Relaxed structures: Pnma Co2Si(100) on Pm-3n Nb3Pt(100)

2 cells of Co2Si(100) on 2 of Nb3Pt(100), with [010] along [011]; the film is strained by +4.5% and −0.3% in the plane and −1.1% along its normal. The learned potential PET-MAD placed the film on the substrate, for up to three pairs of terminations. DFT then relaxed up to 6 Å on each side of the interface, with the rest of the substrate held and the rest of the film rigid, and the same atoms of each slab alone.

The interface (40 Co, 30 Nb, 10 Pt and 20 Si atoms), relaxed in r2SCAN+rVV10:
100
Lattice="5.1591 5.1591 0 -5.1591 5.1591 0 0 0 38.4" pbc="T T F"
Pt -2.59 2.593 7.718
Pt 2.569 2.593 7.718
Nb -3.895 5.174 7.666
Nb -1.265 5.176 7.668
Nb 1.264 5.174 7.666
Nb 3.894 5.176 7.668
Nb -0.007 2.59 8.668
Nb -0.007 7.749 8.668
Pt -0.002 0.004 10.15
Nb -2.585 3.88 10.145
Nb 2.574 3.88 10.145
Pt -0.002 5.163 10.15
Nb -2.584 6.453 10.145
Nb 2.575 6.453 10.145
Nb -0.004 2.582 11.33
Nb -0.004 7.741 11.33
Pt -2.58 2.58 12.677
Pt 2.579 2.579 12.677
Nb -3.869 5.159 12.677
Nb -1.29 5.159 12.677
Nb 1.29 5.159 12.677
Nb 3.869 5.159 12.677
Nb -0.006 2.581 13.944
Nb -0.003 7.736 13.93
Nb -2.56 3.857 15.239
Pt 5.138 5.154 15.187
Nb 2.562 6.433 15.239
Nb -2.582 6.456 15.249
Nb 2.553 3.874 15.259
Pt 0.022 5.154 15.303
Nb 0.009 2.621 16.55
Nb -0.008 7.7 16.466
Pt 2.587 2.627 17.728
Nb -3.92 5.066 17.693
Pt 2.587 7.697 17.727
Nb 3.848 5.263 17.773
Nb -1.333 5.095 17.898
Nb 1.267 5.183 18.213
Nb -0.089 7.797 19.092
Nb 0.184 2.505 19.315
Co -3.075 6.046 19.626
Co 3.291 4.245 19.837
Co -3.102 3.545 20.064
Co -0.692 5.72 20.225
Si -4.936 5.061 20.634
Co 3.594 6.635 20.733
Co 1.125 4.205 20.916
Si 1.396 6.431 21.041
Si -2.367 7.58 21.022
Si -1.03 3.621 21.449
Co -0.179 8.054 21.551
Co -2.641 5.269 21.733
Co 0.69 1.897 21.985
Co 3.239 4.576 22.17
Co 2.234 8.058 22.493
Co -0.278 5.543 22.568
Co -4.668 4.748 23.113
Si -1.204 1.28 23.225
Co -2.069 7.284 23.221
Si 1.391 3.805 23.26
Si 0.109 7.709 23.787
Co -0.8 3.439 23.853
Si -2.519 5.144 23.918
Co 1.789 6.001 23.877
Co 0.948 1.679 24.469
Co 3.57 4.241 24.502
Co -3.208 3.237 24.887
Co -0.603 5.849 24.909
Co -1.432 1.495 25.526
Co 1.147 4.075 25.526
Si -4.894 4.95 25.63
Si -2.315 7.53 25.63
Si -1.027 3.669 26.12
Si 1.552 6.248 26.12
Co -2.724 5.36 26.242
Co -0.144 7.94 26.242
Co 0.694 1.945 26.869
Co 3.274 4.525 26.869
Co -2.897 2.958 27.253
Co -0.317 5.537 27.253
Si -1.165 1.226 27.945
Si 1.414 3.805 27.945
Co -4.639 4.697 27.898
Co -2.059 7.276 27.898
Co -0.765 3.405 28.516
Si -2.482 5.121 28.504
Co 1.814 5.984 28.516
Si 0.098 7.7 28.504
Co 0.944 1.694 29.286
Co 3.523 4.274 29.286
Co -3.121 3.18 29.643
Co -0.542 5.76 29.643
Co -1.442 1.504 30.138
Co 1.137 4.084 30.138
Si -4.868 4.928 30.266
Si -2.289 7.508 30.266
Si -1.081 3.722 30.717
Si 1.498 6.301 30.717
Co -2.696 5.337 30.769
Co -0.116 7.917 30.769

The strained slab of Pnma Co2Si(100) alone (40 Co and 20 Si atoms), relaxed in r2SCAN+rVV10:
60
Lattice="5.1591 5.1591 0 -5.1591 5.1591 0 0 0 24" pbc="T T F"
Co 0.751 1.87 6.607
Co 3.331 4.45 6.607
Co -3.237 3.28 6.862
Co -0.659 5.858 6.862
Si -4.888 4.929 7.393
Si -2.308 7.509 7.393
Si -1.097 3.718 7.612
Si 1.482 6.299 7.609
Co -1.435 1.476 7.669
Co 1.145 4.056 7.669
Co -2.761 5.383 8.119
Co -0.182 7.962 8.118
Co 0.675 1.946 8.826
Co 3.255 4.525 8.826
Co -2.909 2.951 9.116
Co -0.33 5.531 9.116
Co -4.666 4.707 9.767
Co -2.086 7.286 9.767
Si -1.197 1.239 9.935
Si 1.382 3.818 9.935
Si -2.483 5.104 10.348
Si 0.096 7.683 10.348
Co -0.81 3.432 10.473
Co 1.77 6.011 10.473
Co 0.985 1.634 11.135
Co 3.564 4.214 11.135
Co -3.222 3.262 11.499
Co -0.642 5.842 11.499
Co -1.444 1.489 12.148
Co 1.136 4.069 12.148
Si -4.906 4.944 12.252
Si -2.327 7.524 12.252
Si -1.039 3.662 12.742
Si 1.541 6.242 12.742
Co -2.736 5.354 12.864
Co -0.156 7.934 12.864
Co 0.682 1.939 13.491
Co 3.262 4.519 13.491
Co -2.909 2.952 13.875
Co -0.329 5.531 13.875
Co -4.651 4.691 14.52
Co -2.071 7.27 14.52
Si -1.177 1.22 14.567
Si 1.402 3.799 14.567
Co -0.777 3.399 15.138
Si -2.494 5.115 15.126
Co 1.802 5.978 15.138
Si 0.086 7.694 15.126
Co 0.932 1.688 15.908
Co 3.511 4.268 15.908
Co -3.133 3.174 16.265
Co -0.554 5.753 16.265
Co -1.454 1.498 16.76
Co 1.125 4.078 16.76
Si -4.88 4.922 16.888
Si -2.301 7.502 16.888
Si -1.093 3.716 17.339
Si 1.486 6.295 17.339
Co -2.708 5.331 17.391
Co -0.128 7.91 17.391

The interface (40 Co, 30 Nb, 10 Pt and 20 Si atoms), relaxed in r2SCAN+rVV10:
100
Lattice="5.1591 5.1591 0 -5.1591 5.1591 0 0 0 38.4" pbc="T T F"
Nb -0.014 2.563 7.375
Nb -0.014 7.723 7.375
Pt -0.004 5.148 8.473
Pt -0.004 10.307 8.473
Nb -2.583 3.851 8.576
Nb 2.576 3.851 8.576
Nb -2.588 6.466 8.582
Nb 2.571 6.466 8.582
Nb 0.001 2.571 9.801
Nb 0.001 7.73 9.801
Nb -3.867 5.154 11.038
Nb -1.287 5.157 11.043
Nb 1.292 5.154 11.038
Nb 3.872 5.157 11.043
Pt -2.576 2.578 11.096
Pt -2.576 7.737 11.096
Nb 0.005 2.58 12.391
Nb 0.005 7.739 12.391
Pt 0 0 13.64
Nb -2.579 3.869 13.64
Nb 2.579 3.869 13.64
Pt 0 5.159 13.64
Nb -2.579 6.449 13.64
Nb 2.579 6.449 13.64
Nb -0.007 2.606 14.999
Nb 0.015 7.749 14.975
Nb 1.324 5.167 16.139
Nb -3.854 5.193 16.202
Nb -1.283 5.161 16.212
Nb 3.885 5.224 16.171
Pt -2.566 7.694 16.205
Pt 2.578 7.686 16.251
Nb 0.018 7.643 17.579
Nb 0.016 2.578 17.698
Nb -2.611 3.923 18.613
Nb 2.758 3.912 18.585
Pt 0.133 5.171 18.634
Pt -0.005 10.239 18.682
Nb 2.607 6.457 18.993
Nb -2.864 6.611 18.987
Co 0.733 7.897 20.001
Co -0.539 1.956 20.301
Co -1.589 5.229 20.35
Co 1.68 4.218 20.582
Si 4.031 4.793 21.081
Co -4.005 5.072 21.06
Co -1.535 7.689 21.103
Si -2.409 3.327 21.239
Si 0.263 6.009 21.24
Si 1.484 2.095 21.666
Co 2.437 6.341 21.76
Co -0.233 3.78 21.932
Co 0.619 8.116 22.422
Co -1.976 5.552 22.536
Co -0.362 1.28 22.741
Co 2.307 3.941 22.825
Co -2.136 3.091 23.492
Si -3.85 4.825 23.539
Co 0.489 5.714 23.49
Si -1.233 7.425 23.552
Si 2.676 6.07 24.038
Co 1.735 1.847 24.145
Si 0.054 3.526 24.103
Co 4.342 4.404 24.198
Co -1.628 5.217 24.82
Co 0.937 7.805 24.795
Co -0.653 1.652 25.171
Co 1.926 4.243 25.19
Co -4.042 5.054 25.824
Co -1.463 7.634 25.824
Si -2.345 3.35 25.929
Si 0.234 5.93 25.929
Si 1.522 2.068 26.418
Si 4.101 4.648 26.418
Co -0.175 3.76 26.54
Co 2.404 6.339 26.54
Co -1.916 5.504 27.168
Co 0.663 8.084 27.168
Co -0.348 1.357 27.551
Co 2.232 3.937 27.551
Co -2.09 3.097 28.196
Si -3.776 4.785 28.243
Co 0.489 5.676 28.196
Si -1.196 7.364 28.243
Co 1.784 1.805 28.815
Si 0.067 3.52 28.803
Co 4.363 4.384 28.815
Si 2.647 6.1 28.803
Co -1.667 5.253 29.585
Co 0.913 7.833 29.585
Co -0.573 1.58 29.942
Co 2.007 4.159 29.942
Co -4.053 5.063 30.437
Co -1.473 7.643 30.437
Si -2.32 3.328 30.565
Si 0.26 5.908 30.565
Si 1.467 2.122 31.015
Si 4.047 4.701 31.015
Co -0.147 3.737 31.068
Co 2.432 6.316 31.068

The interface (40 Co, 30 Nb, 10 Pt and 20 Si atoms), relaxed in r2SCAN+rVV10:
100
Lattice="5.1591 5.1591 0 -5.1591 5.1591 0 0 0 38.4" pbc="T T F"
Nb -3.895 5.174 7.531
Nb -1.265 5.176 7.532
Nb 1.264 5.174 7.531
Nb 3.894 5.176 7.532
Pt -2.59 2.593 7.583
Pt 2.569 2.593 7.583
Nb -0.007 2.59 8.533
Nb -0.007 7.749 8.533
Pt -0.002 0.004 10.014
Nb -2.585 3.88 10.009
Nb 2.574 3.88 10.009
Pt -0.002 5.163 10.014
Nb -2.584 6.453 10.01
Nb 2.575 6.453 10.01
Nb -0.004 2.582 11.194
Nb -0.004 7.741 11.194
Pt -2.58 2.58 12.541
Pt 2.579 2.579 12.541
Nb -3.869 5.159 12.541
Nb -1.29 5.159 12.541
Nb 1.29 5.159 12.541
Nb 3.869 5.159 12.541
Nb 0.013 2.579 13.781
Nb 0.005 7.745 13.796
Nb -2.569 3.893 15.133
Nb 2.595 3.872 15.085
Pt -5.134 5.178 15.131
Pt -0.052 5.167 15.082
Nb 2.596 6.454 15.137
Nb -2.566 6.464 15.154
Nb -0.018 2.582 16.308
Nb 0.012 7.756 16.359
Pt -2.583 2.628 17.62
Pt 2.585 2.584 17.585
Nb 1.29 5.249 17.565
Nb -3.848 5.104 17.796
Nb 3.896 5.111 17.758
Nb -1.253 5.164 17.896
Nb 0.097 2.439 18.865
Nb -0.132 7.765 19.01
Co 1.313 4.401 19.706
Co 3.25 6.414 19.739
Co -4.905 4.959 20.114
Co -2.413 7.369 20.186
Si -3.086 3.301 20.287
Si -0.647 5.69 20.506
Si 3.328 4.352 20.821
Co -0.917 3.475 20.954
Si 0.79 1.735 21.217
Co 1.447 6.293 21.16
Co -2.735 5.259 21.575
Co -0.235 7.959 21.584
Co 3.972 6.24 22.035
Co 1.466 3.711 22.057
Co -2.907 2.951 22.638
Co -0.377 5.453 22.723
Si -2.047 7.175 22.737
Si 0.537 9.759 22.766
Si -0.73 3.27 23.257
Si 1.81 5.909 23.322
Co 3.514 4.198 23.377
Co 0.958 1.595 23.453
Co -2.46 5.005 23.992
Co 0.14 7.586 23.98
Co 1.101 4.042 24.424
Co 3.67 6.612 24.419
Co -2.276 7.421 25.023
Co 0.29 9.995 25.034
Si -0.601 5.734 25.141
Si 1.979 8.313 25.141
Si 0.691 1.863 25.651
Si 3.27 4.443 25.651
Co -1.007 3.568 25.757
Co 1.573 6.148 25.757
Co -2.755 5.313 26.358
Co -0.176 7.892 26.358
Co 1.39 3.745 26.784
Co 3.97 6.324 26.784
Co -0.354 5.491 27.421
Si -2.043 7.181 27.441
Co 2.225 8.071 27.421
Si 0.536 9.761 27.441
Co 0.956 1.602 28.049
Si -0.733 3.291 28.001
Co 3.535 4.182 28.049
Si 1.846 5.87 28.001
Co -2.458 5.014 28.706
Co 0.121 7.593 28.706
Co 1.183 3.954 29.208
Co 3.763 6.533 29.208
Co -2.284 7.422 29.663
Co 0.295 10.001 29.663
Si -0.641 5.78 30.042
Si 1.938 8.359 30.042
Si 0.683 1.875 30.328
Co -1.005 3.564 30.26
Si 3.262 4.455 30.328
Co 1.574 6.144 30.26
Co -2.813 5.372 30.897
Co -0.233 7.951 30.897

The strained slab of Pnma Co2Si(100) alone (40 Co and 20 Si atoms), relaxed in r2SCAN+rVV10:
60
Lattice="5.1591 5.1591 0 -5.1591 5.1591 0 0 0 25.6" pbc="T T F"
Co -1.563 1.578 7.288
Co 1.014 4.155 7.288
Si -3.211 3.224 7.85
Si -0.632 5.803 7.85
Co -4.905 4.916 7.905
Co -2.324 7.498 7.905
Si 0.656 1.937 8.201
Si 3.232 4.519 8.198
Co -0.99 3.582 8.545
Co 1.589 6.162 8.543
Co -2.674 5.266 8.983
Co -0.094 7.845 8.983
Co -1.184 1.197 9.486
Co 1.396 3.776 9.486
Co -2.921 2.933 10.135
Co -0.341 5.513 10.135
Si -4.617 4.63 10.162
Si -2.038 7.21 10.162
Co 0.928 1.664 10.771
Si -0.757 3.35 10.754
Co 3.508 4.244 10.771
Si 1.822 5.929 10.753
Co -2.472 5.063 11.381
Co 0.107 7.643 11.381
Co -1.479 1.494 11.846
Co 1.101 4.073 11.846
Co -4.872 4.884 12.425
Co -2.292 7.463 12.425
Si -3.184 3.195 12.547
Si -0.605 5.775 12.547
Si 0.686 1.904 13.057
Si 3.266 4.483 13.057
Co -1.011 3.609 13.162
Co 1.569 6.189 13.162
Co -2.76 5.354 13.764
Co -0.18 7.933 13.764
Co -1.193 1.206 14.189
Co 1.386 3.786 14.189
Co -2.938 2.952 14.827
Si -4.627 4.642 14.847
Co -0.358 5.532 14.827
Si -2.048 7.222 14.847
Si -0.737 3.331 15.407
Si 1.842 5.911 15.407
Co 0.951 1.643 15.455
Co 3.531 4.222 15.455
Co -2.463 5.054 16.112
Co 0.117 7.634 16.112
Co -1.4 1.415 16.613
Co 1.179 3.994 16.613
Co -4.868 4.883 17.068
Co -2.289 7.462 17.068
Si -3.225 3.241 17.447
Si -0.646 5.82 17.447
Si 0.678 1.916 17.734
Co -1.01 3.605 17.666
Si 3.258 4.495 17.734
Co 1.57 6.184 17.666
Co -2.817 5.412 18.303
Co -0.237 7.992 18.303
